Relaxed crystal structures

Gd2PdAuSe5 (P21/m), relaxed in r2SCAN+rVV10:
{"group": "P2_1/m", "cell": {"a": 4.109, "b": 4.018, "c": 23.699, "beta": 91.98}, "sites": [["Gd", "2e", 0.1922, 0.25, 0.2284], ["Gd", "2e", 0.2662, 0.25, 0.5799], ["Pd", "2e", 0.4982, 0.25, 0.9208], ["Au", "2e", 0.7967, 0.25, 0.0196], ["Se", "2e", 0.1821, 0.25, 0.1009], ["Se", "2e", 0.2404, 0.25, 0.4536], ["Se", "2e", 0.3081, 0.25, 0.8084], ["Se", "2e", 0.7134, 0.25, 0.3236], ["Se", "2e", 0.7863, 0.25, 0.6763]]}

Gd2PdAuSe5 (P-1), relaxed in r2SCAN+rVV10:
{"group": "P-1", "cell": {"a": 6.999, "b": 7.311, "c": 8.677, "alpha": 82.15, "beta": 76.36, "gamma": 86.21}, "sites": [["Gd", "2i", 0.0155, 0.4108, 0.2532], ["Gd", "2i", 0.4841, 0.7729, 0.3517], ["Pd", "2i", 0.447, 0.1886, 0.1158], ["Au", "2i", 0.0209, 0.0934, 0.81], ["Se", "2i", 0.1778, 0.0592, 0.3393], ["Se", "2i", 0.2128, 0.3008, 0.9324], ["Se", "2i", 0.2525, 0.4514, 0.4872], ["Se", "2i", 0.2867, 0.697, 0.1082], ["Se", "2i", 0.3194, 0.8703, 0.7056]]}

Gd2PdAuSe5 (C2/m), relaxed in r2SCAN+rVV10:
{"group": "C2/m", "cell": {"a": 14.737, "b": 8.608, "c": 8.115, "beta": 107.52}, "sites": [["Au", "2a", 0, 0, 0], ["Au", "2b", 0, 0.5, 0], ["Pd", "4e", 0.25, 0.25, 0], ["Gd", "4i", 0.7426, 0, 0.4517], ["Gd", "4h", 0, 0.2378, 0.5], ["Se", "4i", 0.6815, 0, 0.0613], ["Se", "4i", 0.0601, 0, 0.3103], ["Se", "4i", 0.5376, 0, 0.3133], ["Se", "8j", 0.8044, 0.2762, 0.3155]]}

Gd2PdAuSe5 (P21/c), relaxed in r2SCAN+rVV10:
{"group": "P2_1/a", "cell": {"a": 8.163, "b": 4.046, "c": 23.908, "beta": 84.38}, "sites": [["Au", "4e", 0.1361, 0.3068, -0.014], ["Pd", "4e", 0.2132, 0.31, 0.0919], ["Se", "4e", 0.4829, 0.6137, 0.1006], ["Se", "4e", 0.2122, 0.2517, 0.1966], ["Gd", "4e", 0.453, 0.7327, 0.228], ["Se", "4e", 0.9204, 0.2997, 0.3238], ["Se", "4e", 0.1796, 0.8107, 0.3248], ["Gd", "4e", 0.1465, 0.2716, 0.4207], ["Se", "4e", 0.3881, 0.7462, 0.454]]}

Gd2PdAuSe5 (P21/m), relaxed in r2SCAN+rVV10:
{"group": "P2_1/m", "cell": {"a": 4.028, "b": 4.023, "c": 99.882, "beta": 88.78}, "sites": [["Au", "2e", 0.9901, 0.25, 0.0108], ["Au", "2e", 0.4955, 0.75, 0.0104], ["Au", "2e", 0.4858, 0.25, 0.0304], ["Au", "2e", 0.9764, 0.75, 0.0339], ["Se", "2e", 0.048, 0.25, 0.0518], ["Pd", "2e", 0.5313, 0.25, 0.0669], ["Se", "2e", 0.0338, 0.25, 0.0815], ["Pd", "2e", 1.1504, 0.75, 0.0956], ["Se", "2e", 1.2724, 0.25, 0.1093], ["Pd", "2e", 0.7755, 0.25, 0.1241], ["Se", "2e", 1.2572, 0.25, 0.1388], ["Pd", "2e", 1.1076, 0.75, 0.1524], ["Se", "2e", 0.9459, 0.25, 0.166], ["Gd", "2e", 0.42, 0.25, 0.1869], ["Se", "2e", 0.9138, 0.75, 0.1944], ["Se", "2e", 0.3996, 0.25, 0.2168], ["Gd", "2e", 0.8952, 0.75, 0.2248], ["Se", "2e", 0.8833, 0.25, 0.2477], ["Se", "2e", 0.3832, 0.75, 0.2477], ["Gd", "2e", 0.3712, 0.25, 0.2706], ["Se", "2e", 0.867, 0.75, 0.2788], ["Se", "2e", 0.3554, 0.25, 0.3008], ["Gd", "2e", 0.8511, 0.75, 0.3089], ["Se", "2e", 0.839, 0.25, 0.3318], ["Se", "2e", 0.339, 0.75, 0.3318], ["Gd", "2e", 0.3269, 0.25, 0.3547], ["Se", "2e", 0.8226, 0.75, 0.3629], ["Se", "2e", 0.311, 0.25, 0.3849], ["Gd", "2e", 0.8067, 0.75, 0.393], ["Se", "2e", 0.7945, 0.25, 0.4159], ["Se", "2e", 0.2946, 0.75, 0.4159], ["Gd", "2e", 0.2824, 0.25, 0.4388], ["Se", "2e", 0.7781, 0.75, 0.4469], ["Se", "2e", 0.2665, 0.25, 0.469], ["Gd", "2e", 0.7622, 0.75, 0.4771], ["Se", "2e", 0.75, 0.25, 0.5]]}

Gd2PdAuSe5 (P-1), relaxed in r2SCAN+rVV10:
{"group": "P-1", "cell": {"a": 8.264, "b": 3.915, "c": 25.804, "alpha": 86.92, "beta": 94.58, "gamma": 89.93}, "sites": [["Pd", "2i", 0.185, 0.5006, 0], ["Se", "2i", 0.2214, 0.9821, 0.0598], ["Se", "2i", 0.8088, 0.9809, 0.0599], ["Pd", "2i", 0.0308, 0.1394, 0.1233], ["Au", "2i", 0.5182, 0.9719, 0.0725], ["Au", "2i", 0.539, 0.3866, 0.1573], ["Se", "2i", 0.2574, 0.3693, 0.179], ["Se", "2i", 0.8315, 0.3673, 0.1791], ["Gd", "2i", 0.3121, 0.8369, 0.2613], ["Gd", "2i", 0.818, 0.8353, 0.2614], ["Se", "2i", 0.0735, 0.3228, 0.2948], ["Se", "2i", 0.5725, 0.3251, 0.2911], ["Se", "2i", 0.3452, 0.7977, 0.3787], ["Se", "2i", 0.8438, 0.7897, 0.3787], ["Gd", "2i", 0.1035, 0.302, 0.4105], ["Gd", "2i", 0.6031, 0.2649, 0.4093], ["Se", "2i", 0.1215, 0.8038, 0.4999], ["Se", "2i", 0.38, 0.304, 0.5004]]}

Gd2PdAuSe5 (P1), relaxed in r2SCAN+rVV10:
{"group": "P1", "cell": {"a": 3.98, "b": 3.931, "c": 13.907, "alpha": 83.89, "beta": 83.13, "gamma": 90.05}, "sites": [["Gd", "1a", 0.255, 0.6585, 0.5674], ["Gd", "1a", 0.6391, 0.0558, 0.8475], ["Pd", "1a", 0.2513, 0.4669, 0.0939], ["Au", "1a", 0.8374, 0.0546, 0.3071], ["Se", "1a", 0.091, 0, 0], ["Se", "1a", 0.1631, 0.5784, 0.7878], ["Se", "1a", 0.306, 0.2058, 0.4102], ["Se", "1a", 0.3669, 0.9318, 0.1963], ["Se", "1a", 0.7307, 0.1386, 0.6238]]}

Gd2PdAuSe5 (P-4m2), relaxed in r2SCAN+rVV10:
{"group": "P-4m2", "cell": {"a": 8.096, "c": 26.637}, "sites": [["Pd", "4j", 0.2495, 0, 0.0102], ["Se", "8l", 0.1999, 0.2528, 0.0618], ["Pd", "4j", 0.2126, 0, 0.8715], ["Au", "4k", 0.1766, 0.5, 0.9336], ["Au", "4k", 0.226, 0.5, 0.8277], ["Se", "8l", 0.2112, 0.2439, 0.1929], ["Gd", "4j", 0.2468, 0, 0.2717], ["Gd", "4k", 0.2454, 0.5, 0.2705], ["Se", "4j", 0.2509, 0, 0.696], ["Se", "4k", 0.252, 0.5, 0.7015], ["Se", "4j", 0.2512, 0, 0.3841], ["Se", "4k", 0.251, 0.5, 0.3836], ["Gd", "4j", 0.2503, 0, 0.5852], ["Gd", "4k", 0.2503, 0.5, 0.5868], ["Se", "1d", 0, 0, 0.5], ["Se", "1c", 0.5, 0.5, 0.5], ["Se", "2g", 0, 0.5, 0.5004], ["Se", "4i", 0.2522, 0.2522, 0.5]]}

Gd2PdAuSe5 (P-1), relaxed in r2SCAN+rVV10:
{"group": "P-1", "cell": {"a": 8.269, "b": 3.922, "c": 51.408, "alpha": 90.75, "beta": 94.6, "gamma": 89.97}, "sites": [["Pd", "1a", 0, 0, 0], ["Pd", "1b", 0, 0, 0.5], ["Se", "2i", 0.223, 0.7716, 0.0291], ["Se", "2i", 0.8062, 0.7713, 0.0291], ["Au", "2i", 0.5111, 0.7864, 0.0219], ["Pd", "2i", 0.2147, 0.2646, 0.0591], ["Pd", "2i", 0.8447, 0.2641, 0.0591], ["Se", "2i", 0.251, 0.7824, 0.0892], ["Se", "2i", 0.8386, 0.782, 0.0892], ["Pd", "2i", 0.0601, 0.993, 0.12], ["Au", "2i", 0.5479, 0.7898, 0.0954], ["Au", "2i", 0.5688, 0.2442, 0.1377], ["Se", "2i", 0.287, 0.2391, 0.1484], ["Se", "2i", 0.8613, 0.2381, 0.1484], ["Gd", "2i", 0.3417, 0.7449, 0.1898], ["Gd", "2i", 0.8478, 0.7435, 0.1898], ["Se", "2i", 0.1031, 0.2458, 0.2064], ["Se", "2i", 0.6021, 0.2466, 0.2044], ["Se", "2i", 0.375, 0.7584, 0.2484], ["Se", "2i", 0.8734, 0.7499, 0.2484], ["Gd", "2i", 0.1334, 0.2776, 0.2645], ["Gd", "2i", 0.6329, 0.2378, 0.2639], ["Se", "2i", 0.1508, 0.8187, 0.309], ["Se", "2i", 0.4093, 0.3191, 0.3093], ["Se", "2i", 0.9084, 0.2094, 0.3091], ["Se", "2i", 0.6498, 0.7093, 0.3088], ["Gd", "2i", 0.9258, 0.7502, 0.3535], ["Gd", "2i", 0.4262, 0.7904, 0.3541], ["Se", "2i", 0.684, 0.2698, 0.3697], ["Se", "2i", 0.186, 0.2783, 0.3697], ["Se", "2i", 0.956, 0.782, 0.4115], ["Se", "2i", 0.4572, 0.7815, 0.4139], ["Gd", "2i", 0.7181, 0.2827, 0.4284], ["Gd", "2i", 0.2108, 0.2841, 0.4284], ["Se", "2i", 0.7743, 0.7865, 0.4697], ["Se", "2i", 0.1957, 0.7876, 0.4697], ["Au", "2i", 0.4898, 0.7691, 0.4794]]}

Gd2PdAuSe5 (P-1), relaxed in r2SCAN+rVV10:
{"group": "P-1", "cell": {"a": 3.902, "b": 8.194, "c": 26.185, "alpha": 83.92, "beta": 89.61, "gamma": 89.97}, "sites": [["Gd", "2i", 0.2087, 0.4176, 0.35], ["Gd", "2i", 0.2588, 0.2836, 0.7955], ["Gd", "2i", 0.2583, 0.7805, 0.7991], ["Gd", "2i", 0.2556, 0.92, 0.3479], ["Pd", "2i", 0.2476, 0.9205, 0.0578], ["Pd", "2i", 0.2545, 0.5057, 0.8884], ["Au", "2i", 0.2465, 0.134, 0.4442], ["Au", "2i", 0.2433, 0.6353, 0.4446], ["Se", "2i", 0.1269, 0.1138, 0.5592], ["Se", "2i", 0.2401, 0.4547, 0.2364], ["Se", "2i", 0.2396, 0.9592, 0.2311], ["Se", "2i", 0.245, 0.6738, 0.1187], ["Se", "2i", 0.2456, 0.3041, 0.1118], ["Se", "2i", 0.2499, 0.1724, 0.9942], ["Se", "2i", 0.2549, 0.0079, 0.8862], ["Se", "2i", 0.264, 0.8222, 0.6812], ["Se", "2i", 0.2654, 0.3204, 0.6801], ["Se", "2i", 0.385, 0.614, 0.5594]]}
